Relaxed structures from a DFT study of SiOH adsorbed on Ru(10-15)

They can include metastable forms and reference structures, such as a clean host or a free molecule. Learned potentials proposed many of the starting structures, and made any amorphous part.

A slab (HORu80Si), relaxed in rev-vdW-DF2 with the first 40 atoms held:
83
Lattice="12.5651 0 0 -1.1695 10.7792 0 0 0 22.5" pbc="T T F"
Ru 6.883 0.747 6
Ru 6.591 3.442 6
Ru 6.299 6.136 6
Ru 6.006 8.831 6
Ru 0.308 0.034 6.134
Ru 0.016 2.728 6.134
Ru -0.276 5.423 6.134
Ru -0.569 8.118 6.134
Ru 4.544 1.856 6.804
Ru 4.252 4.551 6.804
Ru 3.96 7.246 6.804
Ru 3.667 9.941 6.804
Ru 10.535 1.143 6.937
Ru 10.242 3.838 6.937
Ru 9.95 6.533 6.937
Ru 9.657 9.227 6.937
Ru 2.498 0.271 7.607
Ru 2.205 2.966 7.607
Ru 1.913 5.661 7.607
Ru 1.621 8.355 7.607
Ru 8.196 2.252 7.741
Ru 7.903 4.947 7.741
Ru 7.611 7.642 7.741
Ru 7.318 10.337 7.741
Ru 0.159 1.381 8.411
Ru -0.134 4.075 8.411
Ru -0.426 6.77 8.411
Ru -0.718 9.465 8.411
Ru 6.149 0.667 8.544
Ru 5.857 3.362 8.544
Ru 5.564 6.057 8.544
Ru 5.272 8.752 8.544
Ru 10.385 2.49 9.214
Ru 10.092 5.185 9.214
Ru 9.8 7.88 9.214
Ru 9.508 10.574 9.214
Ru 3.81 1.777 9.348
Ru 3.518 4.471 9.348
Ru 3.225 7.166 9.348
Ru 2.933 9.861 9.348
Ru 8.334 0.911 10.004
Ru 8.053 3.601 10.007
Ru 7.752 6.287 10.004
Ru 7.465 8.99 10.013
Ru 1.766 0.193 10.119
Ru 1.474 2.889 10.11
Ru 1.183 5.578 10.11
Ru 0.889 8.274 10.12
Ru 6 2.017 10.801
Ru 5.707 4.709 10.803
Ru 5.419 7.406 10.799
Ru 5.126 10.1 10.799
Ru 11.968 1.292 10.943
Ru 11.672 3.993 10.939
Ru 11.38 6.694 10.943
Ru 11.096 9.384 10.949
Ru 3.925 0.425 11.649
Ru 3.637 3.123 11.643
Ru 3.341 5.812 11.645
Ru 3.047 8.513 11.646
Ru 9.626 2.413 11.733
Ru 9.334 5.098 11.733
Ru 9.04 7.76 11.75
Ru 8.741 10.529 11.749
Ru 1.596 1.55 12.323
Ru 1.272 4.228 12.323
Ru 1.014 6.91 12.323
Ru 0.701 9.619 12.332
Ru 7.535 0.827 12.477
Ru 7.258 3.515 12.473
Ru 6.951 6.202 12.478
Ru 6.659 8.904 12.514
Ru 11.897 2.655 13.087
Ru 11.605 5.348 13.087
Ru 11.318 8.048 13.11
Ru 11.026 10.736 13.11
Ru 5.312 1.944 13.234
Ru 5.022 4.634 13.236
Ru 4.727 7.326 13.23
Ru 4.435 10.028 13.231
Si 9.179 9.174 13.757
O 8.618 9.111 15.315
H 7.657 8.998 15.424

A slab (HORu80Si), relaxed in rev-vdW-DF2 with the first 40 atoms held:
83
Lattice="12.5651 0 0 -1.1695 10.7792 0 0 0 22.5" pbc="T T F"
Ru 6.883 0.747 6
Ru 6.591 3.442 6
Ru 6.299 6.136 6
Ru 6.006 8.831 6
Ru 0.308 0.034 6.134
Ru 0.016 2.728 6.134
Ru -0.276 5.423 6.134
Ru -0.569 8.118 6.134
Ru 4.544 1.856 6.804
Ru 4.252 4.551 6.804
Ru 3.96 7.246 6.804
Ru 3.667 9.941 6.804
Ru 10.535 1.143 6.937
Ru 10.242 3.838 6.937
Ru 9.95 6.533 6.937
Ru 9.657 9.227 6.937
Ru 2.498 0.271 7.607
Ru 2.205 2.966 7.607
Ru 1.913 5.661 7.607
Ru 1.621 8.355 7.607
Ru 8.196 2.252 7.741
Ru 7.903 4.947 7.741
Ru 7.611 7.642 7.741
Ru 7.318 10.337 7.741
Ru 0.159 1.381 8.411
Ru -0.134 4.075 8.411
Ru -0.426 6.77 8.411
Ru -0.718 9.465 8.411
Ru 6.149 0.667 8.544
Ru 5.857 3.362 8.544
Ru 5.564 6.057 8.544
Ru 5.272 8.752 8.544
Ru 10.385 2.49 9.214
Ru 10.092 5.185 9.214
Ru 9.8 7.88 9.214
Ru 9.508 10.574 9.214
Ru 3.81 1.777 9.348
Ru 3.518 4.471 9.348
Ru 3.225 7.166 9.348
Ru 2.933 9.861 9.348
Ru 8.342 0.905 10.013
Ru 8.042 3.606 10.004
Ru 7.761 6.295 10.007
Ru 7.459 8.982 10.004
Ru 1.766 0.19 10.12
Ru 1.474 2.888 10.119
Ru 1.181 5.583 10.11
Ru 0.89 8.273 10.11
Ru 6.003 2.015 10.8
Ru 5.708 4.711 10.801
Ru 5.415 7.403 10.803
Ru 5.127 10.101 10.799
Ru 11.973 1.299 10.949
Ru 11.675 3.987 10.943
Ru 11.379 6.688 10.938
Ru 11.088 9.389 10.943
Ru 3.924 0.428 11.646
Ru 3.632 3.12 11.649
Ru 3.345 5.818 11.643
Ru 3.049 8.506 11.645
Ru 9.618 2.444 11.749
Ru 9.334 5.107 11.734
Ru 9.042 7.793 11.734
Ru 8.748 10.455 11.75
Ru 1.578 1.535 12.332
Ru 1.303 4.245 12.323
Ru 0.98 6.923 12.323
Ru 0.721 9.604 12.323
Ru 7.536 0.82 12.515
Ru 7.243 3.522 12.478
Ru 6.966 6.21 12.473
Ru 6.659 8.896 12.478
Ru 11.904 2.652 13.109
Ru 11.604 5.35 13.087
Ru 11.312 8.043 13.087
Ru 11.026 10.742 13.109
Ru 5.312 1.944 13.232
Ru 5.019 4.638 13.234
Ru 4.729 7.328 13.236
Ru 4.434 10.021 13.229
Si 10.056 1.091 13.757
O 9.498 1.032 15.315
H 8.536 0.926 15.428
